Relaxed structures from a DFT study of these cases:
- a 2-atom Cu cluster on Ta(110)
- a single Cu adatom on Ta(110)
- a 3-atom Cu cluster on Ta(110)
- a 4-atom Cu cluster on Ta(110)
- a 5-atom Cu cluster on Ta(110)
- a 6-atom Cu cluster on Ta(110)

They can include metastable forms and reference structures, such as a clean host or a free molecule. Learned potentials proposed many of the starting structures, and made any amorphous part.

A slab (Cu3Ta96), relaxed in r2SCAN+rVV10 with the first 48 atoms held:
99
Lattice="11.4114 -8.0691 0 7.6076 10.7588 0 0 0 25.5" pbc="T T F"
Ta 7.608 -5.379 2
Ta 10.46 -5.379 2
Ta 3.804 -2.69 2
Ta 6.657 -2.69 2
Ta 9.51 -2.69 2
Ta 12.362 -2.69 2
Ta 0 0 2
Ta 2.853 0 2
Ta 5.706 0 2
Ta 8.559 0 2
Ta 11.411 0 2
Ta 14.264 0 2
Ta 1.902 2.69 2
Ta 4.755 2.69 2
Ta 7.608 2.69 2
Ta 10.46 2.69 2
Ta 13.313 2.69 2
Ta 16.166 2.69 2
Ta 3.804 5.379 2
Ta 6.657 5.379 2
Ta 9.51 5.379 2
Ta 12.362 5.379 2
Ta 5.706 8.069 2
Ta 8.559 8.069 2
Ta 9.51 -6.724 4.329
Ta 5.706 -4.035 4.329
Ta 8.559 -4.035 4.329
Ta 11.411 -4.035 4.329
Ta 1.902 -1.345 4.329
Ta 4.755 -1.345 4.329
Ta 7.608 -1.345 4.329
Ta 10.46 -1.345 4.329
Ta 13.313 -1.345 4.329
Ta 0.951 1.345 4.329
Ta 3.804 1.345 4.329
Ta 6.657 1.345 4.329
Ta 9.51 1.345 4.329
Ta 12.362 1.345 4.329
Ta 15.215 1.345 4.329
Ta 2.853 4.035 4.329
Ta 5.706 4.035 4.329
Ta 8.559 4.035 4.329
Ta 11.411 4.035 4.329
Ta 14.264 4.035 4.329
Ta 4.755 6.724 4.329
Ta 7.608 6.724 4.329
Ta 10.46 6.724 4.329
Ta 6.657 9.414 4.329
Ta 7.609 -5.378 6.639
Ta 10.462 -5.374 6.646
Ta 3.806 -2.692 6.63
Ta 6.659 -2.686 6.645
Ta 9.512 -2.683 6.649
Ta 12.364 -2.689 6.649
Ta 2.835 -0.016 6.615
Ta 5.695 -0.009 6.63
Ta 11.41 -0.001 6.649
Ta 14.262 -0.007 6.649
Ta 13.312 2.684 6.646
Ta 16.165 2.688 6.639
Ta 19.015 2.69 6.636
Ta 6.668 5.389 6.629
Ta 9.528 5.395 6.614
Ta 12.367 5.379 6.636
Ta 5.704 8.065 6.645
Ta 8.557 8.072 6.63
Ta 8.556 0.006 6.66
Ta 1.906 2.692 6.655
Ta 4.758 2.693 6.657
Ta 7.604 2.686 6.658
Ta 10.457 2.688 6.655
Ta 3.806 5.373 6.66
Ta 9.511 -6.722 8.872
Ta 12.338 -6.727 8.89
Ta 5.709 -4.035 8.874
Ta 8.555 -4.034 8.869
Ta 11.416 -4.028 8.877
Ta 4.752 -1.358 8.871
Ta 13.309 -1.36 8.881
Ta 7.617 -1.346 8.894
Ta 10.465 -1.329 8.881
Ta 16.158 -1.343 8.895
Ta 3.736 1.306 8.858
Ta 6.597 1.302 8.916
Ta 12.358 1.338 8.877
Ta 15.219 1.344 8.869
Ta 18.066 1.345 8.874
Ta 9.451 1.386 8.933
Ta 2.912 3.994 8.933
Ta 11.436 4.038 8.89
Ta 14.263 4.032 8.872
Ta 5.766 4.079 8.911
Ta 8.627 4.075 8.857
Ta 7.61 6.737 8.872
Ta 10.482 6.728 8.867
Ta 9.489 9.41 8.868
Cu 4.861 2.621 10.805
Cu 7.501 2.765 10.804
Cu 6.184 2.653 12.709

A slab (Cu3Ta96), relaxed in RPBE with the first 48 atoms held:
99
Lattice="11.5673 -8.1793 0 7.7115 10.9058 0 0 0 25.8483" pbc="T T F"
Ta 7.712 -5.453 2.027
Ta 10.603 -5.452 2.027
Ta 3.856 -2.727 2.027
Ta 6.748 -2.727 2.027
Ta 9.64 -2.727 2.027
Ta 12.531 -2.727 2.027
Ta 0 0 2.027
Ta 2.892 0 2.027
Ta 5.784 0 2.027
Ta 8.676 0 2.027
Ta 11.567 0 2.027
Ta 14.459 0 2.027
Ta 1.928 2.727 2.027
Ta 4.82 2.727 2.027
Ta 7.712 2.727 2.027
Ta 10.603 2.727 2.027
Ta 13.495 2.727 2.027
Ta 16.387 2.727 2.027
Ta 3.856 5.452 2.027
Ta 6.748 5.452 2.027
Ta 9.64 5.452 2.027
Ta 12.531 5.452 2.027
Ta 5.784 8.179 2.027
Ta 8.676 8.179 2.027
Ta 9.64 -6.816 4.388
Ta 5.784 -4.09 4.388
Ta 8.676 -4.09 4.388
Ta 11.567 -4.09 4.388
Ta 1.928 -1.363 4.388
Ta 4.82 -1.363 4.388
Ta 7.712 -1.363 4.388
Ta 10.603 -1.363 4.388
Ta 13.495 -1.363 4.388
Ta 0.964 1.363 4.388
Ta 3.856 1.363 4.388
Ta 6.748 1.363 4.388
Ta 9.64 1.363 4.388
Ta 12.531 1.363 4.388
Ta 15.423 1.363 4.388
Ta 2.892 4.09 4.388
Ta 5.784 4.09 4.388
Ta 8.676 4.09 4.388
Ta 11.567 4.09 4.388
Ta 14.459 4.09 4.388
Ta 4.82 6.816 4.388
Ta 7.712 6.816 4.388
Ta 10.603 6.816 4.388
Ta 6.748 9.542 4.388
Ta 7.716 -5.447 6.735
Ta 10.611 -5.448 6.737
Ta 9.647 -2.72 6.742
Ta 0.007 0.004 6.729
Ta 2.886 -0.019 6.711
Ta 11.56 -0.006 6.742
Ta 17.36 0.023 6.7
Ta 1.925 2.712 6.724
Ta 7.715 2.741 6.724
Ta 10.596 2.722 6.737
Ta 13.491 2.721 6.735
Ta 16.389 2.733 6.727
Ta 9.632 5.449 6.73
Ta 12.529 5.447 6.727
Ta 6.753 5.472 6.712
Ta 8.675 8.179 6.722
Ta 11.559 8.156 6.7
Ta 6.751 -2.72 6.753
Ta 12.538 -2.728 6.756
Ta 5.788 0.006 6.767
Ta 8.668 0.002 6.756
Ta 14.455 -0.006 6.753
Ta 4.82 2.727 6.766
Ta 3.852 5.447 6.767
Ta 9.644 -6.817 8.977
Ta 8.681 -4.08 8.982
Ta 11.574 -4.084 9.008
Ta 4.8 -1.468 8.996
Ta 10.603 -1.363 8.994
Ta 13.53 -1.398 9.039
Ta 7.677 -1.329 9.039
Ta 16.406 -1.259 8.996
Ta 3.855 1.247 9.033
Ta 0.972 1.372 9
Ta 9.633 1.358 9.008
Ta 12.525 1.354 8.982
Ta 15.419 1.391 8.996
Ta 8.667 4.082 9.001
Ta 11.563 4.091 8.977
Ta 14.459 4.09 8.985
Ta 5.785 4.206 9.033
Ta 7.711 6.826 8.993
Ta 10.598 6.813 8.98
Ta 13.499 6.789 8.996
Ta 6.753 9.547 8.98
Ta 9.64 9.533 8.992
Ta 6.77 1.457 9.054
Ta 2.869 3.995 9.055
Cu 5.558 0.156 10.975
Cu 4.821 2.726 10.984
Cu 4.083 5.295 10.975

A slab (Cu3Ta96), relaxed in PBEsol with the first 48 atoms held:
99
Lattice="11.3674 -8.038 0 7.5783 10.7173 0 0 0 25.4016" pbc="T T F"
Ta 7.579 -5.358 1.992
Ta 10.42 -5.358 1.992
Ta 3.789 -2.68 1.992
Ta 6.631 -2.68 1.992
Ta 9.473 -2.68 1.992
Ta 12.314 -2.68 1.992
Ta 0 0 1.992
Ta 2.842 0 1.992
Ta 5.684 0 1.992
Ta 8.526 0 1.992
Ta 11.367 0 1.992
Ta 14.209 0 1.992
Ta 1.895 2.68 1.992
Ta 4.737 2.68 1.992
Ta 7.579 2.68 1.992
Ta 10.42 2.68 1.992
Ta 13.262 2.68 1.992
Ta 16.104 2.68 1.992
Ta 3.789 5.358 1.992
Ta 6.631 5.358 1.992
Ta 9.473 5.358 1.992
Ta 12.314 5.358 1.992
Ta 5.684 8.038 1.992
Ta 8.526 8.038 1.992
Ta 9.473 -6.698 4.312
Ta 5.684 -4.019 4.312
Ta 8.526 -4.019 4.312
Ta 11.367 -4.019 4.312
Ta 1.895 -1.34 4.312
Ta 4.737 -1.34 4.312
Ta 7.579 -1.34 4.312
Ta 10.42 -1.34 4.312
Ta 13.262 -1.34 4.312
Ta 0.947 1.34 4.312
Ta 3.789 1.34 4.312
Ta 6.631 1.34 4.312
Ta 9.473 1.34 4.312
Ta 12.314 1.34 4.312
Ta 15.156 1.34 4.312
Ta 2.842 4.019 4.312
Ta 5.684 4.019 4.312
Ta 8.526 4.019 4.312
Ta 11.367 4.019 4.312
Ta 14.209 4.019 4.312
Ta 4.737 6.698 4.312
Ta 7.579 6.698 4.312
Ta 10.42 6.698 4.312
Ta 6.631 9.378 4.312
Ta 7.583 -5.354 6.615
Ta 10.427 -5.353 6.617
Ta 6.636 -2.674 6.633
Ta 9.479 -2.674 6.621
Ta 12.319 -2.681 6.635
Ta 0.006 0.005 6.61
Ta 2.834 -0.021 6.59
Ta 5.687 0.005 6.642
Ta 8.521 0.001 6.635
Ta 11.361 -0.006 6.621
Ta 14.205 -0.006 6.633
Ta 17.059 0.023 6.581
Ta 1.889 2.664 6.602
Ta 4.737 2.679 6.64
Ta 7.585 2.694 6.602
Ta 10.414 2.673 6.617
Ta 13.258 2.674 6.614
Ta 16.106 2.685 6.607
Ta 3.786 5.353 6.642
Ta 6.64 5.379 6.59
Ta 9.467 5.354 6.61
Ta 12.313 5.353 6.607
Ta 8.526 8.038 6.604
Ta 11.36 8.015 6.581
Ta 9.477 -6.7 8.828
Ta 8.53 -4.008 8.831
Ta 4.718 -1.446 8.839
Ta 10.421 -1.34 8.843
Ta 16.122 -1.234 8.839
Ta 12.31 1.329 8.831
Ta 15.154 1.369 8.849
Ta 11.364 4.021 8.828
Ta 14.209 4.019 8.834
Ta 7.579 6.708 8.849
Ta 10.412 6.693 8.832
Ta 13.265 6.669 8.85
Ta 6.64 9.382 8.832
Ta 9.473 9.367 8.85
Ta 12.313 -6.693 8.858
Ta 11.365 -4.014 8.865
Ta 13.3 -1.374 8.895
Ta 7.541 -1.305 8.895
Ta 3.778 1.227 8.866
Ta 9.475 1.334 8.865
Ta 6.665 1.427 8.891
Ta 2.809 3.932 8.89
Ta 8.528 4.013 8.858
Ta 5.695 4.132 8.866
Cu 5.434 0.187 10.739
Cu 4.737 2.679 10.743
Cu 4.039 5.172 10.739

A slab (Cu3Ta96), relaxed in RPBE with the first 48 atoms held:
99
Lattice="11.5673 -8.1793 0 7.7115 10.9058 0 0 0 25.8483" pbc="T T F"
Ta 7.712 -5.453 2.027
Ta 10.603 -5.452 2.027
Ta 3.856 -2.727 2.027
Ta 6.748 -2.727 2.027
Ta 9.64 -2.727 2.027
Ta 12.531 -2.727 2.027
Ta 0 0 2.027
Ta 2.892 0 2.027
Ta 5.784 0 2.027
Ta 8.676 0 2.027
Ta 11.567 0 2.027
Ta 14.459 0 2.027
Ta 1.928 2.727 2.027
Ta 4.82 2.727 2.027
Ta 7.712 2.727 2.027
Ta 10.603 2.727 2.027
Ta 13.495 2.727 2.027
Ta 16.387 2.727 2.027
Ta 3.856 5.452 2.027
Ta 6.748 5.452 2.027
Ta 9.64 5.452 2.027
Ta 12.531 5.452 2.027
Ta 5.784 8.179 2.027
Ta 8.676 8.179 2.027
Ta 9.64 -6.816 4.388
Ta 5.784 -4.09 4.388
Ta 8.676 -4.09 4.388
Ta 11.567 -4.09 4.388
Ta 1.928 -1.363 4.388
Ta 4.82 -1.363 4.388
Ta 7.712 -1.363 4.388
Ta 10.603 -1.363 4.388
Ta 13.495 -1.363 4.388
Ta 0.964 1.363 4.388
Ta 3.856 1.363 4.388
Ta 6.748 1.363 4.388
Ta 9.64 1.363 4.388
Ta 12.531 1.363 4.388
Ta 15.423 1.363 4.388
Ta 2.892 4.09 4.388
Ta 5.784 4.09 4.388
Ta 8.676 4.09 4.388
Ta 11.567 4.09 4.388
Ta 14.459 4.09 4.388
Ta 4.82 6.816 4.388
Ta 7.712 6.816 4.388
Ta 10.603 6.816 4.388
Ta 6.748 9.542 4.388
Ta 7.713 -5.451 6.733
Ta 10.605 -5.447 6.739
Ta 3.858 -2.729 6.723
Ta 6.749 -2.722 6.737
Ta 9.641 -2.719 6.742
Ta 12.532 -2.726 6.742
Ta 2.874 -0.015 6.708
Ta 5.773 -0.007 6.724
Ta 11.566 0 6.742
Ta 14.457 -0.007 6.742
Ta 1.933 2.729 6.748
Ta 10.599 2.724 6.748
Ta 13.493 2.721 6.739
Ta 16.386 2.725 6.732
Ta 19.274 2.727 6.729
Ta 6.758 5.46 6.724
Ta 9.657 5.468 6.708
Ta 12.537 5.453 6.729
Ta 5.782 8.175 6.737
Ta 8.674 8.182 6.723
Ta 8.673 0.006 6.753
Ta 4.822 2.73 6.752
Ta 7.709 2.723 6.752
Ta 3.858 5.447 6.752
Ta 9.641 -6.813 8.986
Ta 12.51 -6.818 8.999
Ta 5.786 -4.091 8.988
Ta 8.672 -4.088 8.982
Ta 11.572 -4.081 8.99
Ta 4.819 -1.374 8.981
Ta 7.72 -1.361 9.006
Ta 13.491 -1.379 8.993
Ta 16.379 -1.365 9.005
Ta 10.607 -1.347 8.993
Ta 3.792 1.327 8.982
Ta 6.689 1.325 9.036
Ta 9.58 1.404 9.043
Ta 12.527 1.355 8.99
Ta 15.426 1.362 8.982
Ta 18.313 1.364 8.987
Ta 2.951 4.049 9.043
Ta 5.841 4.128 9.033
Ta 8.739 4.126 8.981
Ta 11.589 4.092 8.999
Ta 14.458 4.087 8.986
Ta 7.713 6.827 8.982
Ta 10.624 6.819 8.98
Ta 9.619 9.54 8.98
Cu 4.919 2.659 11
Cu 7.613 2.791 11
Cu 6.272 2.607 12.984

A slab (Cu3Ta96), relaxed in PBEsol with the first 48 atoms held:
99
Lattice="11.3674 -8.038 0 7.5783 10.7173 0 0 0 25.4016" pbc="T T F"
Ta 7.579 -5.358 1.992
Ta 10.42 -5.358 1.992
Ta 3.789 -2.68 1.992
Ta 6.631 -2.68 1.992
Ta 9.473 -2.68 1.992
Ta 12.314 -2.68 1.992
Ta 0 0 1.992
Ta 2.842 0 1.992
Ta 5.684 0 1.992
Ta 8.526 0 1.992
Ta 11.367 0 1.992
Ta 14.209 0 1.992
Ta 1.895 2.68 1.992
Ta 4.737 2.68 1.992
Ta 7.579 2.68 1.992
Ta 10.42 2.68 1.992
Ta 13.262 2.68 1.992
Ta 16.104 2.68 1.992
Ta 3.789 5.358 1.992
Ta 6.631 5.358 1.992
Ta 9.473 5.358 1.992
Ta 12.314 5.358 1.992
Ta 5.684 8.038 1.992
Ta 8.526 8.038 1.992
Ta 9.473 -6.698 4.312
Ta 5.684 -4.019 4.312
Ta 8.526 -4.019 4.312
Ta 11.367 -4.019 4.312
Ta 1.895 -1.34 4.312
Ta 4.737 -1.34 4.312
Ta 7.579 -1.34 4.312
Ta 10.42 -1.34 4.312
Ta 13.262 -1.34 4.312
Ta 0.947 1.34 4.312
Ta 3.789 1.34 4.312
Ta 6.631 1.34 4.312
Ta 9.473 1.34 4.312
Ta 12.314 1.34 4.312
Ta 15.156 1.34 4.312
Ta 2.842 4.019 4.312
Ta 5.684 4.019 4.312
Ta 8.526 4.019 4.312
Ta 11.367 4.019 4.312
Ta 14.209 4.019 4.312
Ta 4.737 6.698 4.312
Ta 7.579 6.698 4.312
Ta 10.42 6.698 4.312
Ta 6.631 9.378 4.312
Ta 7.58 -5.357 6.614
Ta 10.422 -5.352 6.621
Ta 3.791 -2.682 6.603
Ta 6.633 -2.674 6.618
Ta 9.475 -2.672 6.624
Ta 12.316 -2.679 6.626
Ta 2.825 -0.013 6.59
Ta 5.676 -0.006 6.606
Ta 8.524 0.007 6.635
Ta 11.366 0 6.626
Ta 14.207 -0.007 6.624
Ta 1.899 2.684 6.628
Ta 4.739 2.684 6.634
Ta 7.575 2.674 6.634
Ta 10.416 2.675 6.628
Ta 13.26 2.673 6.621
Ta 16.102 2.678 6.614
Ta 18.94 2.681 6.61
Ta 3.79 5.353 6.635
Ta 6.64 5.366 6.605
Ta 9.49 5.372 6.59
Ta 12.32 5.358 6.61
Ta 5.681 8.033 6.618
Ta 8.524 8.04 6.603
Ta 9.474 -6.695 8.836
Ta 12.293 -6.697 8.846
Ta 5.687 -4.02 8.836
Ta 8.524 -4.018 8.833
Ta 11.372 -4.01 8.843
Ta 4.736 -1.351 8.829
Ta 13.258 -1.354 8.846
Ta 10.424 -1.324 8.846
Ta 3.725 1.3 8.828
Ta 12.31 1.332 8.843
Ta 15.158 1.338 8.833
Ta 17.995 1.34 8.836
Ta 11.389 4.019 8.846
Ta 14.209 4.016 8.836
Ta 8.589 4.059 8.827
Ta 7.579 6.71 8.831
Ta 10.442 6.701 8.829
Ta 9.452 9.376 8.829
Ta 7.588 -1.339 8.855
Ta 16.094 -1.34 8.855
Ta 6.572 1.297 8.887
Ta 9.414 1.382 8.896
Ta 2.901 3.977 8.896
Ta 5.741 4.063 8.881
Cu 4.843 2.605 10.772
Cu 7.471 2.759 10.772
Cu 6.161 2.599 12.679

A slab (Cu4Ta96), relaxed in r2SCAN+rVV10 with the first 48 atoms held:
100
Lattice="11.4114 -8.0691 0 7.6076 10.7588 0 0 0 25.5" pbc="T T F"
Ta 7.608 -5.379 2
Ta 10.46 -5.379 2
Ta 3.804 -2.69 2
Ta 6.657 -2.69 2
Ta 9.51 -2.69 2
Ta 12.362 -2.69 2
Ta 0 0 2
Ta 2.853 0 2
Ta 5.706 0 2
Ta 8.559 0 2
Ta 11.411 0 2
Ta 14.264 0 2
Ta 1.902 2.69 2
Ta 4.755 2.69 2
Ta 7.608 2.69 2
Ta 10.46 2.69 2
Ta 13.313 2.69 2
Ta 16.166 2.69 2
Ta 3.804 5.379 2
Ta 6.657 5.379 2
Ta 9.51 5.379 2
Ta 12.362 5.379 2
Ta 5.706 8.069 2
Ta 8.559 8.069 2
Ta 9.51 -6.724 4.329
Ta 5.706 -4.035 4.329
Ta 8.559 -4.035 4.329
Ta 11.411 -4.035 4.329
Ta 1.902 -1.345 4.329
Ta 4.755 -1.345 4.329
Ta 7.608 -1.345 4.329
Ta 10.46 -1.345 4.329
Ta 13.313 -1.345 4.329
Ta 0.951 1.345 4.329
Ta 3.804 1.345 4.329
Ta 6.657 1.345 4.329
Ta 9.51 1.345 4.329
Ta 12.362 1.345 4.329
Ta 15.215 1.345 4.329
Ta 2.853 4.035 4.329
Ta 5.706 4.035 4.329
Ta 8.559 4.035 4.329
Ta 11.411 4.035 4.329
Ta 14.264 4.035 4.329
Ta 4.755 6.724 4.329
Ta 7.608 6.724 4.329
Ta 10.46 6.724 4.329
Ta 6.657 9.414 4.329
Ta 10.443 -5.395 6.614
Ta 13.294 -5.396 6.613
Ta 3.821 -2.675 6.614
Ta 6.663 -2.685 6.639
Ta 2.853 0.004 6.635
Ta 5.709 0.007 6.64
Ta 8.562 0.007 6.646
Ta 14.277 0.014 6.634
Ta 4.737 2.676 6.624
Ta 7.595 2.676 6.634
Ta 13.309 2.683 6.646
Ta 16.162 2.683 6.64
Ta 15.209 5.375 6.639
Ta 5.723 8.083 6.624
Ta 8.578 8.085 6.613
Ta 7.607 10.755 6.635
Ta 9.514 -2.684 6.657
Ta 12.367 -2.682 6.673
Ta 11.416 0.002 6.666
Ta 10.456 2.687 6.666
Ta 3.809 5.384 6.676
Ta 6.652 5.375 6.676
Ta 9.505 5.372 6.673
Ta 12.358 5.373 6.658
Ta 11.327 -4.083 8.889
Ta 14.152 -4.087 8.902
Ta 5.728 -4.03 8.889
Ta 8.536 -4.039 8.889
Ta 10.506 -1.368 8.927
Ta 1.907 -1.337 8.886
Ta 4.754 -1.339 8.869
Ta 7.617 -1.337 8.87
Ta 13.393 -1.284 8.926
Ta 0.946 1.337 8.886
Ta 3.801 1.342 8.896
Ta 6.663 1.344 8.899
Ta 9.513 1.328 8.904
Ta 15.208 1.345 8.899
Ta 12.358 1.362 8.904
Ta 5.593 3.978 8.928
Ta 8.479 3.974 8.925
Ta 14.256 4.027 8.87
Ta 17.118 4.029 8.869
Ta 11.367 4.058 8.928
Ta 4.868 6.781 8.928
Ta 7.721 6.777 8.903
Ta 10.545 6.773 8.889
Ta 6.659 9.417 8.896
Cu 12.672 -2.872 10.795
Cu 3.904 5.313 10.791
Cu 6.557 5.446 10.791
Cu 9.203 5.558 10.794

A slab (Cu4Ta96), relaxed in r2SCAN+rVV10 with the first 48 atoms held:
100
Lattice="11.4114 -8.0691 0 7.6076 10.7588 0 0 0 25.5" pbc="T T F"
Ta 7.608 -5.379 2
Ta 10.46 -5.379 2
Ta 3.804 -2.69 2
Ta 6.657 -2.69 2
Ta 9.51 -2.69 2
Ta 12.362 -2.69 2
Ta 0 0 2
Ta 2.853 0 2
Ta 5.706 0 2
Ta 8.559 0 2
Ta 11.411 0 2
Ta 14.264 0 2
Ta 1.902 2.69 2
Ta 4.755 2.69 2
Ta 7.608 2.69 2
Ta 10.46 2.69 2
Ta 13.313 2.69 2
Ta 16.166 2.69 2
Ta 3.804 5.379 2
Ta 6.657 5.379 2
Ta 9.51 5.379 2
Ta 12.362 5.379 2
Ta 5.706 8.069 2
Ta 8.559 8.069 2
Ta 9.51 -6.724 4.329
Ta 5.706 -4.035 4.329
Ta 8.559 -4.035 4.329
Ta 11.411 -4.035 4.329
Ta 1.902 -1.345 4.329
Ta 4.755 -1.345 4.329
Ta 7.608 -1.345 4.329
Ta 10.46 -1.345 4.329
Ta 13.313 -1.345 4.329
Ta 0.951 1.345 4.329
Ta 3.804 1.345 4.329
Ta 6.657 1.345 4.329
Ta 9.51 1.345 4.329
Ta 12.362 1.345 4.329
Ta 15.215 1.345 4.329
Ta 2.853 4.035 4.329
Ta 5.706 4.035 4.329
Ta 8.559 4.035 4.329
Ta 11.411 4.035 4.329
Ta 14.264 4.035 4.329
Ta 4.755 6.724 4.329
Ta 7.608 6.724 4.329
Ta 10.46 6.724 4.329
Ta 6.657 9.414 4.329
Ta 7.612 -5.368 6.62
Ta 10.458 -5.38 6.629
Ta 6.651 -2.688 6.632
Ta 9.493 -2.699 6.613
Ta 12.35 -2.709 6.62
Ta 0.013 0.013 6.618
Ta 2.855 0.002 6.637
Ta 5.708 0.005 6.641
Ta 11.398 -0.016 6.635
Ta 1.902 2.692 6.634
Ta 4.759 2.695 6.644
Ta 13.328 2.707 6.638
Ta 16.183 2.703 6.629
Ta 3.795 5.369 6.634
Ta 11.407 8.063 6.648
Ta 8.558 0.005 6.654
Ta 14.268 -0.001 6.68
Ta 7.614 2.699 6.651
Ta 10.468 2.686 6.677
Ta 6.657 5.384 6.667
Ta 9.508 5.372 6.653
Ta 12.36 5.374 6.657
Ta 5.704 8.067 6.675
Ta 8.556 8.061 6.662
Ta 9.526 -6.716 8.898
Ta 12.356 -6.711 8.872
Ta 5.709 -4.013 8.884
Ta 8.552 -4.032 8.875
Ta 11.4 -4.045 8.884
Ta 7.585 -1.355 8.889
Ta 10.386 -1.383 8.881
Ta 13.243 -1.424 8.912
Ta 16.102 -1.401 8.931
Ta 1.929 -1.337 8.884
Ta 4.755 -1.339 8.875
Ta 3.8 1.349 8.869
Ta 6.663 1.348 8.873
Ta 9.527 1.32 8.941
Ta 12.359 1.35 8.882
Ta 15.318 1.404 8.933
Ta 2.856 4.023 8.897
Ta 5.716 4.024 8.897
Ta 8.566 4.041 8.887
Ta 14.276 4.1 8.889
Ta 7.573 6.743 8.934
Ta 10.451 6.71 8.88
Ta 6.743 9.457 8.895
Ta 11.444 4.021 8.95
Cu 11.677 -0.114 10.803
Cu 14.246 0.05 10.809
Cu 16.841 0.159 10.8
Cu 13.467 2.512 10.808

A slab (Cu4Ta96), relaxed in RPBE with the first 48 atoms held:
100
Lattice="11.5673 -8.1793 0 7.7115 10.9058 0 0 0 25.8483" pbc="T T F"
Ta 7.712 -5.453 2.027
Ta 10.603 -5.452 2.027
Ta 3.856 -2.727 2.027
Ta 6.748 -2.727 2.027
Ta 9.64 -2.727 2.027
Ta 12.531 -2.727 2.027
Ta 0 0 2.027
Ta 2.892 0 2.027
Ta 5.784 0 2.027
Ta 8.676 0 2.027
Ta 11.567 0 2.027
Ta 14.459 0 2.027
Ta 1.928 2.727 2.027
Ta 4.82 2.727 2.027
Ta 7.712 2.727 2.027
Ta 10.603 2.727 2.027
Ta 13.495 2.727 2.027
Ta 16.387 2.727 2.027
Ta 3.856 5.452 2.027
Ta 6.748 5.452 2.027
Ta 9.64 5.452 2.027
Ta 12.531 5.452 2.027
Ta 5.784 8.179 2.027
Ta 8.676 8.179 2.027
Ta 9.64 -6.816 4.388
Ta 5.784 -4.09 4.388
Ta 8.676 -4.09 4.388
Ta 11.567 -4.09 4.388
Ta 1.928 -1.363 4.388
Ta 4.82 -1.363 4.388
Ta 7.712 -1.363 4.388
Ta 10.603 -1.363 4.388
Ta 13.495 -1.363 4.388
Ta 0.964 1.363 4.388
Ta 3.856 1.363 4.388
Ta 6.748 1.363 4.388
Ta 9.64 1.363 4.388
Ta 12.531 1.363 4.388
Ta 15.423 1.363 4.388
Ta 2.892 4.09 4.388
Ta 5.784 4.09 4.388
Ta 8.676 4.09 4.388
Ta 11.567 4.09 4.388
Ta 14.459 4.09 4.388
Ta 4.82 6.816 4.388
Ta 7.712 6.816 4.388
Ta 10.603 6.816 4.388
Ta 6.748 9.542 4.388
Ta 10.584 -5.471 6.7
Ta 13.475 -5.467 6.704
Ta 3.876 -2.708 6.7
Ta 6.755 -2.721 6.729
Ta 9.646 -2.72 6.75
Ta 2.893 0.007 6.724
Ta 5.788 0.01 6.731
Ta 8.68 0.009 6.737
Ta 14.474 0.011 6.724
Ta 4.801 2.716 6.714
Ta 7.697 2.716 6.724
Ta 13.491 2.718 6.737
Ta 16.383 2.717 6.731
Ta 12.525 5.446 6.75
Ta 15.416 5.447 6.729
Ta 5.803 8.19 6.714
Ta 8.695 8.194 6.704
Ta 7.711 10.899 6.724
Ta 12.537 -2.718 6.765
Ta 11.573 0.001 6.758
Ta 10.598 2.725 6.758
Ta 6.743 5.449 6.77
Ta 9.634 5.445 6.766
Ta 3.86 5.457 6.77
Ta 5.806 -4.085 8.997
Ta 8.653 -4.094 8.997
Ta 11.48 -4.143 8.998
Ta 14.34 -4.136 9.029
Ta 1.935 -1.355 8.989
Ta 4.821 -1.358 8.975
Ta 7.722 -1.354 8.976
Ta 10.648 -1.385 9.039
Ta 13.579 -1.307 9.046
Ta 0.957 1.355 8.989
Ta 3.851 1.37 9
Ta 6.753 1.373 9.004
Ta 9.643 1.354 9.009
Ta 12.529 1.374 9.009
Ta 15.419 1.354 9.003
Ta 5.663 4.04 9.049
Ta 8.592 4.033 9.047
Ta 11.522 4.112 9.039
Ta 14.449 4.08 8.976
Ta 17.35 4.084 8.975
Ta 4.94 6.866 9.049
Ta 7.831 6.862 9.029
Ta 10.69 6.869 8.998
Ta 6.753 9.536 9
Cu 12.774 -2.895 10.968
Cu 3.942 5.391 10.981
Cu 6.662 5.513 10.982
Cu 9.398 5.621 10.968
